Relaxed structures from a DFT study of Cl on O's site in amorphous In-Ga oxide (In:Ga = 1:1)

They can include metastable forms and reference structures, such as a clean host or a free molecule. Learned potentials proposed many of the starting structures, and made any amorphous part.

A periodic cell (ClGa36In36O107, charge +1), relaxed in r2SCAN:
180
Lattice="13.3057 0 0 0 13.3057 0 0 0 13.3057" pbc="T T T"
In 11.022 12.89 0.019
In 8.772 6.244 0.069
O 11.627 10.831 0.098
O 10.277 7.697 0.295
O 2.227 5.899 0.422
In 0.536 1.598 0.543
O 5.265 2.662 0.566
O 8.099 4.215 0.731
Ga 11.855 4.106 0.84
O 6.686 6.29 0.82
In 6.014 8.321 0.752
O 6.01 10.413 0.893
Ga 9.21 2.784 1.061
In 2.925 7.658 1.051
Ga 7.918 0.016 1.307
O 12.58 5.724 1.323
Ga 2.258 11.022 1.321
Ga 3.551 2.726 1.371
O 9.476 12.443 1.419
O 12.073 0.62 1.508
In 12.931 9.639 1.528
O 1.839 9.255 1.631
O 9.318 9.611 1.818
O 0.05 3.243 1.905
O 8.055 1.716 1.954
O 10.596 3.501 2.003
In 1.168 5.087 1.956
O 0.575 11.393 2.064
O 1.268 0.764 2.341
O 4.593 7.856 2.33
O 9.268 6.28 2.396
O 6.465 13.019 2.353
O 4.035 1.369 2.518
O 2.88 3.985 2.52
Ga 9.939 8.008 2.508
O 3.483 11.819 2.462
In 7.271 5.371 2.633
O 11.818 8.24 2.648
In 6.093 1.851 2.733
Ga 9.732 11.165 2.711
Ga 12.808 12.71 2.669
O 5.683 4.002 2.905
In 5.541 11.227 2.859
Ga 2.81 0.133 3.165
O 11.452 11.394 3.305
O 1.072 6.64 3.435
Ga 4.161 4.606 3.641
In 13.119 2.089 3.658
O 6.258 9.378 3.703
O 8.298 3.904 3.751
In 10.205 4.63 3.797
Ga 12.625 7.114 3.854
O 8.355 11.316 3.935
Ga 5.151 7.829 4.104
O 12.006 5.442 4.249
O 6.577 6.604 4.276
O 9.313 8.459 4.29
O 12.681 0.16 4.351
O 3.766 6.149 4.446
Ga 7.841 9.615 4.59
O 6.869 1.566 4.672
O 11.453 2.914 4.842
O 2.36 0.242 4.91
O 5.753 12.135 4.855
O 1.013 3.166 4.972
Ga 2.098 6.667 4.988
In 7.688 13.015 4.993
Ga 11.508 12.035 5.133
Cl 4.25 2.82 5.19
Ga 7.664 3.094 5.262
O 10.047 13.255 5.404
O 12.129 7.957 5.453
O 1.605 8.379 5.581
O 9.085 5.617 5.653
Ga 10.476 8.707 5.74
Ga 7.281 5.99 5.848
O 4.516 8.299 5.803
O 10.475 10.526 5.804
Ga 10.578 1.645 5.866
In 12.906 4.417 5.912
O 3.062 11.044 5.953
In 2.148 1.931 6.233
O 6.591 4.283 6.193
Ga 3.029 9.298 6.249
O 9.004 2.539 6.345
O 1.12 5.893 6.345
O 7.808 9.765 6.399
O 12.763 11.654 6.425
In 1.415 12.335 6.48
In 4.631 12.275 6.514
In 0.169 7.819 7.082
O 7.832 12.867 7.09
O 0.637 0.931 7.216
Ga 9.873 5.984 7.237
In 9.238 11.342 7.227
O 11.648 5.572 7.273
O 9.723 7.85 7.289
O 3.18 0.191 7.361
In 4.934 3.899 7.419
O 6.864 6.879 7.433
O 11.191 1.984 7.616
O 3.832 5.646 7.633
O 0.282 3.76 7.876
In 4.691 7.485 7.89
Ga 7.646 8.734 7.944
O 3.081 2.98 7.997
O 2.911 8.718 8.048
Ga 12.933 2.047 8.218
O 12.234 9.111 8.228
O 1.147 10.972 8.153
Ga 12.526 11.016 8.241
In 9.402 2.784 8.382
O 5.833 9.117 8.423
O 5.522 11.999 8.414
In 2.041 4.886 8.456
Ga 6.924 0.017 8.649
O 5.468 1.364 8.619
O 9.117 4.918 8.623
O 10.832 11.78 8.566
O 8.809 10.047 8.847
O 0.573 6.518 8.888
Ga 12.276 5.567 9.002
In 3.431 1.135 9.179
O 7.848 1.725 9.178
O 6.026 4.216 9.158
Ga 2.099 9.897 9.246
In 10.397 8.515 9.27
In 7.293 5.83 9.454
Ga 5.278 10.526 9.454
O 8.196 7.766 9.638
Ga 6.243 2.552 9.828
O 13.022 1.428 9.925
O 10.998 6.598 9.928
O 3.532 10.671 10.138
O 12.111 4.144 10.152
O 7.744 12.674 10.199
O 2.918 6.581 10.28
In 9.62 11.498 10.318
O 13.001 11.592 10.251
O 5.75 7.029 10.414
O 9.87 2.758 10.473
O 1.057 9.013 10.498
O 1.839 3.924 10.577
Ga 1.251 7.209 10.568
O 2.282 13.273 10.551
Ga 0.431 13.196 10.684
In 10.051 4.85 10.808
O 4.265 2.182 10.886
O 6.215 10.023 10.946
Ga 6.991 8.357 10.956
O 10.774 9.629 11.005
In 8.561 1.089 11.316
Ga 0.225 4.306 11.346
O 10.427 13.248 11.289
In 11.543 1.866 11.359
O 8.037 5.336 11.454
Ga 4.278 6.594 11.486
Ga 3.178 11.909 11.514
O 6.859 2.492 11.582
O 0.175 6.129 11.602
In 12.791 10.089 11.624
Ga 3.227 3.506 11.716
O 4.543 4.805 12.025
O 4.846 12.539 11.951
O 8.718 11.139 12.21
O 13.008 0.41 12.329
In 6.666 11.407 12.426
In 5.384 1.142 12.459
O 12.75 3.212 12.648
O 7.742 8.28 12.637
In 6.439 4.294 12.788
O 10.689 5.122 12.791
O 4.345 7.88 12.79
O 2.09 11.409 12.849
O 7.244 0.139 12.894
O 9.915 1.75 13.01
In 12.08 6.856 12.985
O 13.142 8.607 13.025
In 9.713 9.587 12.998
O 2.453 2.582 13.2

A periodic cell (ClGa36In36O107, charge +1), relaxed in HSE06:
180
Lattice="13.3057 0 0 0 13.3057 0 0 0 13.3057" pbc="T T T"
In 11.028 12.871 0.025
In 8.756 6.246 0.06
O 11.623 10.824 0.086
O 10.261 7.691 0.278
O 2.219 5.93 0.449
O 5.257 2.635 0.544
In 0.53 1.597 0.554
O 8.081 4.223 0.714
In 6.012 8.318 0.744
Ga 11.85 4.1 0.833
O 6.7 6.308 0.841
O 6.014 10.404 0.904
Ga 9.194 2.794 1.043
In 2.934 7.673 1.063
Ga 7.91 0.028 1.285
O 12.585 5.707 1.306
Ga 2.251 11.037 1.337
Ga 3.557 2.72 1.374
O 9.463 12.447 1.407
O 12.08 0.596 1.489
In 12.94 9.629 1.509
O 1.835 9.264 1.607
O 9.338 9.621 1.816
O 8.032 1.727 1.924
O 0.045 3.238 1.913
In 1.168 5.083 1.95
O 10.577 3.512 1.982
O 0.557 11.382 2.07
O 1.268 0.764 2.343
O 4.596 7.879 2.332
O 6.458 13.021 2.329
O 9.265 6.29 2.401
O 4.036 1.381 2.542
O 2.885 3.99 2.51
Ga 9.937 8.016 2.51
O 3.476 11.825 2.489
In 7.267 5.375 2.633
O 11.821 8.239 2.632
In 6.092 1.842 2.738
Ga 9.722 11.181 2.709
Ga 12.797 12.705 2.675
O 5.682 3.997 2.902
In 5.541 11.246 2.863
Ga 2.807 0.146 3.182
O 11.431 11.421 3.321
O 1.055 6.634 3.426
Ga 4.158 4.601 3.638
In 13.151 2.089 3.672
O 6.25 9.412 3.728
O 8.304 3.929 3.753
In 10.209 4.636 3.774
Ga 12.615 7.115 3.85
O 8.359 11.331 3.947
Ga 5.161 7.85 4.094
O 12.675 0.177 4.34
O 11.986 5.454 4.261
O 6.569 6.612 4.272
O 9.312 8.483 4.287
O 3.749 6.138 4.446
Ga 7.842 9.634 4.599
O 6.905 1.569 4.656
O 11.472 2.923 4.826
O 2.343 0.263 4.923
O 5.758 12.161 4.863
O 1.017 3.159 4.997
Ga 2.083 6.672 4.971
In 7.697 13.019 5.016
Ga 11.499 12.055 5.142
Cl 4.26 2.826 5.202
Ga 7.675 3.104 5.257
O 12.117 7.967 5.44
O 10.053 13.284 5.397
O 1.596 8.38 5.581
O 9.08 5.626 5.662
Ga 10.467 8.713 5.741
Ga 10.586 1.669 5.85
Ga 7.284 5.994 5.838
O 4.489 8.316 5.778
O 10.48 10.533 5.826
In 12.909 4.42 5.911
O 3.053 11.063 5.962
O 6.579 4.29 6.168
Ga 3.003 9.318 6.238
In 2.165 1.94 6.253
O 9.02 2.567 6.34
O 1.081 5.918 6.316
O 7.819 9.743 6.41
O 12.762 11.691 6.431
In 4.634 12.266 6.518
In 1.419 12.355 6.499
In 0.151 7.803 7.059
O 7.86 12.843 7.095
Ga 9.873 5.975 7.242
O 0.679 0.939 7.254
O 11.643 5.546 7.281
O 9.737 7.841 7.29
In 9.241 11.315 7.25
O 3.215 0.204 7.368
In 4.922 3.972 7.395
O 6.844 6.868 7.423
O 11.212 2.005 7.595
O 3.8 5.673 7.659
In 4.683 7.506 7.819
O 0.319 3.751 7.865
O 3.126 2.988 8.008
O 2.93 8.749 8.037
Ga 7.641 8.72 7.956
O 1.139 10.971 8.147
Ga 12.944 2.052 8.223
O 12.241 9.098 8.215
Ga 12.527 11.006 8.226
In 9.433 2.787 8.376
O 5.565 11.932 8.375
In 2.043 4.865 8.511
O 5.833 9.078 8.452
O 9.112 4.91 8.625
O 10.833 11.746 8.585
O 5.494 1.262 8.733
Ga 6.944 13.277 8.655
O 0.58 6.51 8.886
O 8.815 10.024 8.855
Ga 12.271 5.587 9.006
O 7.886 1.719 9.143
O 6.046 4.194 9.117
In 3.446 1.135 9.193
Ga 2.094 9.902 9.243
In 10.399 8.513 9.261
In 7.287 5.824 9.463
Ga 5.267 10.502 9.455
O 8.18 7.753 9.632
Ga 6.306 2.539 9.783
O 12.998 1.418 9.925
O 10.978 6.597 9.913
O 12.114 4.159 10.139
O 3.526 10.679 10.134
O 7.798 12.675 10.186
O 2.905 6.568 10.318
In 9.628 11.484 10.332
O 13.021 11.588 10.265
O 9.893 2.75 10.466
O 5.769 6.994 10.463
O 1.055 9.009 10.489
O 2.282 13.265 10.539
O 1.828 3.933 10.6
Ga 1.243 7.208 10.571
Ga 0.434 13.2 10.688
In 10.054 4.842 10.806
O 4.22 2.168 10.915
O 6.208 10.017 10.949
Ga 6.984 8.349 10.957
O 10.771 9.619 10.996
In 8.574 1.081 11.309
Ga 0.205 4.315 11.35
O 10.429 13.231 11.318
In 11.541 1.848 11.373
O 8.043 5.318 11.448
Ga 4.278 6.582 11.504
Ga 3.185 11.917 11.517
O 6.859 2.481 11.551
O 0.152 6.138 11.6
In 12.773 10.078 11.606
Ga 3.215 3.495 11.737
O 4.858 12.532 11.946
O 4.54 4.792 12.045
O 8.699 11.099 12.197
O 13.018 0.431 12.328
In 5.389 1.137 12.421
In 6.657 11.388 12.44
O 12.736 3.214 12.646
O 7.732 8.272 12.635
In 6.436 4.266 12.771
O 10.682 5.13 12.78
O 4.345 7.87 12.805
O 7.244 0.127 12.87
O 2.126 11.442 12.874
O 9.896 1.76 12.996
In 12.068 6.852 12.996
O 13.111 8.609 13.01
In 9.714 9.582 13.002
O 2.432 2.595 13.226

A periodic cell (ClGa36In36O107, charge -1), relaxed in r2SCAN:
180
Lattice="13.3057 0 0 0 13.3057 0 0 0 13.3057" pbc="T T T"
In 8.694 6.257 0.027
In 11.074 12.928 0.006
O 11.627 10.838 0.103
O 2.374 2.758 0.16
O 2.25 5.779 0.441
O 10.213 7.726 0.352
O 5.261 2.675 0.505
In 0.576 1.601 0.619
O 8.043 4.253 0.667
In 5.951 8.304 0.69
O 6.583 6.276 0.782
O 6.023 10.375 0.851
Ga 9.201 2.852 0.95
Ga 11.929 4.017 0.972
In 2.873 7.587 1.047
Ga 7.916 0.023 1.163
O 12.632 5.661 1.298
Ga 2.268 10.962 1.349
O 9.492 12.487 1.384
O 12.123 0.595 1.538
Ga 3.657 2.865 1.519
In 12.921 9.611 1.557
O 8.023 1.741 1.726
O 1.815 9.199 1.665
O 9.299 9.672 1.81
O 0.053 3.189 2.027
O 10.528 3.55 1.988
In 1.229 5.01 2.037
O 0.581 11.359 2.054
O 6.452 12.982 2.174
O 4.54 7.934 2.271
O 1.327 0.724 2.429
O 9.15 6.324 2.354
Ga 9.884 8.032 2.454
O 3.488 11.792 2.477
O 4.087 1.394 2.554
In 6.137 1.819 2.635
In 7.059 5.299 2.582
O 11.778 8.211 2.635
Ga 9.719 11.222 2.703
Ga 12.834 12.67 2.688
O 2.895 3.974 2.761
In 5.575 11.214 2.816
O 5.545 3.874 3.088
Ga 2.919 0.139 3.198
O 11.447 11.401 3.305
O 1.052 6.686 3.368
O 8.267 3.964 3.657
In 10.104 4.82 3.697
O 6.24 9.36 3.669
In 0.028 1.992 3.802
Ga 12.605 7.083 3.838
O 8.353 11.313 3.941
Ga 5.07 7.789 4.047
Ga 4.061 4.327 4.2
O 11.988 5.394 4.158
O 6.55 6.63 4.204
O 9.288 8.461 4.249
O 12.873 0.019 4.405
O 7.196 1.504 4.389
O 3.744 6.209 4.372
Ga 7.809 9.6 4.561
O 5.725 12.127 4.794
O 11.673 2.811 4.876
Ga 2.089 6.727 4.926
O 2.741 0.346 5.01
O 1.199 3.231 4.997
In 7.662 12.959 5.06
Ga 7.713 3.062 5.156
Ga 11.561 11.994 5.16
O 12.086 7.906 5.436
O 10.155 13.235 5.415
O 9.135 5.714 5.57
O 1.576 8.432 5.552
Ga 7.318 6.001 5.737
O 4.477 8.409 5.736
Ga 10.436 8.665 5.703
In 12.935 4.381 5.846
O 10.528 10.481 5.808
Ga 10.679 1.623 5.855
O 2.935 11.144 5.942
O 6.696 4.293 6.075
O 9.125 2.605 6.208
O 1.001 5.963 6.204
Ga 2.978 9.392 6.201
In 2.406 2.051 6.264
O 7.859 9.718 6.375
In 4.492 12.462 6.393
O 12.784 11.645 6.492
In 1.369 12.471 6.584
Cl 5.601 1.515 6.726
In 4.765 4.027 6.932
O 0.624 1.15 6.962
In 0.158 7.789 7.048
O 7.934 12.813 7.112
O 11.577 5.364 7.189
Ga 9.859 5.943 7.229
In 9.287 11.279 7.239
O 6.842 6.868 7.329
O 9.736 7.814 7.27
O 3.048 0.195 7.576
O 11.212 1.967 7.641
O 3.752 5.742 7.624
In 4.683 7.545 7.741
Ga 7.685 8.674 7.914
O 0.27 3.863 8.002
O 2.909 8.803 8.006
O 3.104 3.006 8.093
Ga 12.976 2.077 8.187
O 12.281 9.084 8.244
O 5.555 11.917 8.216
In 9.37 2.763 8.273
Ga 12.545 10.984 8.291
O 1.142 11.095 8.281
O 5.874 9.075 8.408
O 9.004 4.873 8.543
O 10.863 11.743 8.581
In 2.16 4.883 8.711
Ga 6.902 13.223 8.655
O 8.868 9.964 8.847
O 7.751 1.717 8.92
O 5.862 4.141 8.889
Ga 12.346 5.315 8.865
O 0.543 6.474 8.854
In 7.143 5.752 9.343
In 10.434 8.438 9.257
Ga 2.119 9.932 9.252
In 3.398 1.172 9.36
Ga 5.289 10.529 9.361
O 8.164 7.669 9.579
O 5.479 0.882 9.665
Ga 6.27 2.563 9.654
O 10.994 6.455 9.689
O 13.046 1.367 9.869
O 3.576 10.66 10.141
O 7.917 12.659 10.1
O 12.052 4.068 10.235
O 2.819 6.533 10.28
In 9.689 11.465 10.327
O 12.915 11.585 10.343
O 9.796 2.723 10.377
O 5.694 7.023 10.369
Ga 1.148 7.217 10.514
O 1.069 9.026 10.497
O 2.25 13.189 10.645
O 1.739 3.983 10.728
In 9.967 4.864 10.72
Ga 0.414 13.165 10.732
Ga 6.977 8.332 10.874
O 6.253 10.038 10.863
O 10.794 9.538 11.021
O 3.921 2.24 11.115
In 8.565 1.09 11.239
In 11.546 1.921 11.291
O 10.463 13.253 11.291
O 6.85 2.566 11.443
O 7.939 5.324 11.355
Ga 4.229 6.622 11.443
Ga 0.119 4.381 11.451
O 0.072 6.203 11.604
Ga 3.179 11.84 11.568
In 12.809 10.056 11.674
Ga 3.087 3.63 11.949
O 4.494 4.866 12.022
O 4.79 12.481 12.132
In 5.354 1.168 12.228
O 8.702 11.123 12.187
O 13.023 0.483 12.351
In 6.636 11.392 12.402
O 7.702 8.236 12.576
O 7.246 0.156 12.738
O 12.715 3.222 12.726
In 6.398 4.275 12.689
O 10.582 5.211 12.701
O 4.247 7.906 12.745
O 9.965 1.816 12.935
O 2.066 11.266 12.861
In 11.995 6.835 13.048
In 9.711 9.609 13.004
O 13.107 8.566 13.067

A periodic cell (ClGa36In36O107, charge -1), relaxed in HSE06:
180
Lattice="13.3057 0 0 0 13.3057 0 0 0 13.3057" pbc="T T T"
In 11.121 12.912 0.017
O 11.634 10.831 0.089
O 2.39 2.751 0.179
O 10.191 7.758 0.375
O 5.263 2.667 0.472
O 2.265 5.803 0.475
In 0.612 1.58 0.637
O 8.019 4.283 0.64
In 5.947 8.312 0.679
O 6.588 6.312 0.802
Ga 9.186 2.897 0.935
O 6.024 10.377 0.854
In 2.902 7.599 1.047
Ga 11.998 3.934 1.085
Ga 7.929 0.043 1.161
O 12.642 5.614 1.272
Ga 2.268 10.972 1.362
O 9.507 12.51 1.373
O 12.157 0.574 1.539
Ga 3.69 2.866 1.528
In 12.942 9.575 1.532
O 1.818 9.199 1.621
O 8.005 1.77 1.692
O 9.307 9.714 1.805
O 10.503 3.589 1.988
In 1.254 5.023 2.045
O 0.565 11.33 2.05
O 0.111 3.159 2.079
O 6.498 12.98 2.211
O 4.546 7.968 2.272
O 1.367 0.708 2.43
O 9.127 6.366 2.353
Ga 9.885 8.066 2.43
O 3.496 11.785 2.494
O 4.123 1.388 2.555
In 7.026 5.313 2.57
O 11.785 8.207 2.629
In 6.16 1.823 2.659
Ga 9.716 11.256 2.708
Ga 12.834 12.645 2.702
O 2.898 3.963 2.766
In 5.58 11.22 2.814
O 5.528 3.873 3.052
Ga 2.955 0.139 3.216
O 11.433 11.425 3.325
O 1.021 6.677 3.377
O 8.245 4.004 3.65
In 10.049 4.914 3.669
O 6.236 9.383 3.69
Ga 12.579 7.069 3.848
In 0.142 1.942 3.858
Ga 5.063 7.803 4.048
O 8.364 11.332 3.96
Ga 4.062 4.343 4.199
O 11.946 5.383 4.157
O 6.52 6.62 4.209
O 9.294 8.489 4.232
O 7.248 1.518 4.389
O 3.711 6.224 4.35
O 12.929 13.288 4.41
Ga 7.815 9.614 4.559
O 5.699 12.135 4.792
O 11.794 2.748 4.907
Ga 2.064 6.73 4.928
O 2.73 0.354 5.018
O 1.255 3.216 5.05
In 7.62 12.957 5.053
Ga 7.752 3.08 5.158
Ga 11.576 11.995 5.178
O 12.063 7.896 5.437
O 10.202 13.241 5.446
O 9.121 5.741 5.579
O 1.563 8.422 5.589
Ga 7.304 5.998 5.738
O 4.452 8.405 5.734
Ga 10.419 8.669 5.703
In 12.937 4.357 5.837
O 10.542 10.479 5.83
Ga 10.725 1.624 5.863
O 2.934 11.142 5.967
O 6.705 4.284 6.075
O 9.196 2.657 6.174
O 0.95 5.965 6.177
Ga 2.963 9.389 6.219
In 2.419 2.019 6.316
O 7.878 9.705 6.372
In 4.494 12.445 6.413
O 12.798 11.636 6.505
In 1.373 12.457 6.612
Cl 5.542 1.509 6.65
In 4.754 4.048 6.916
O 0.641 1.127 7.013
In 0.124 7.767 7.045
O 7.929 12.783 7.082
O 11.564 5.298 7.185
Ga 9.868 5.938 7.237
In 9.297 11.278 7.242
O 6.816 6.87 7.322
O 9.743 7.808 7.267
O 3.054 0.176 7.592
O 3.736 5.746 7.65
O 11.219 1.963 7.658
In 4.675 7.547 7.732
Ga 7.673 8.683 7.914
O 0.279 3.852 8.026
O 2.933 8.817 8.023
O 3.11 2.998 8.111
Ga 12.975 2.07 8.21
O 12.281 9.068 8.249
O 5.571 11.923 8.22
In 9.381 2.763 8.251
Ga 12.546 10.966 8.288
O 1.136 11.073 8.295
O 5.863 9.08 8.4
O 8.98 4.864 8.53
O 10.868 11.722 8.595
Ga 6.921 13.247 8.628
In 2.165 4.863 8.749
O 7.714 1.756 8.777
O 8.871 9.965 8.842
O 5.843 4.149 8.876
Ga 12.346 5.285 8.857
O 0.535 6.455 8.854
In 10.425 8.435 9.244
In 7.113 5.758 9.32
Ga 2.117 9.922 9.27
In 3.413 1.163 9.362
Ga 5.281 10.532 9.355
O 5.487 0.898 9.624
Ga 6.289 2.567 9.608
O 10.963 6.438 9.615
O 8.138 7.671 9.564
O 13.017 1.362 9.893
O 3.572 10.67 10.143
O 7.985 12.739 10.059
O 12.037 4.071 10.258
O 2.793 6.504 10.309
O 5.667 7.032 10.35
In 9.691 11.477 10.326
O 9.782 2.708 10.355
O 12.934 11.58 10.37
Ga 1.125 7.195 10.518
O 1.066 9.004 10.503
O 2.249 13.193 10.637
In 9.923 4.871 10.672
Ga 0.413 13.17 10.749
O 1.724 3.976 10.765
Ga 6.952 8.334 10.856
O 6.249 10.05 10.853
O 10.783 9.531 11.006
O 3.918 2.214 11.12
In 8.588 1.093 11.277
In 11.533 1.936 11.309
O 7.878 5.304 11.311
O 10.474 13.248 11.341
O 6.862 2.535 11.404
Ga 4.225 6.606 11.44
Ga 0.098 4.379 11.479
O 0.043 6.198 11.614
In 12.782 10.024 11.649
Ga 3.19 11.859 11.566
Ga 3.093 3.603 11.954
O 4.495 4.851 12.022
O 8.681 11.089 12.15
O 4.815 12.491 12.101
In 5.372 1.166 12.212
O 13.045 0.502 12.367
In 6.63 11.378 12.412
In 6.405 4.247 12.643
O 10.478 5.324 12.608
O 7.673 8.226 12.554
O 7.253 0.137 12.741
O 4.257 7.891 12.743
O 12.693 3.224 12.762
O 9.95 1.864 12.923
O 2.113 11.309 12.888
O 13.049 8.544 13.049
In 9.735 9.637 13.007
In 11.948 6.804 13.061
In 8.654 6.296 13.301
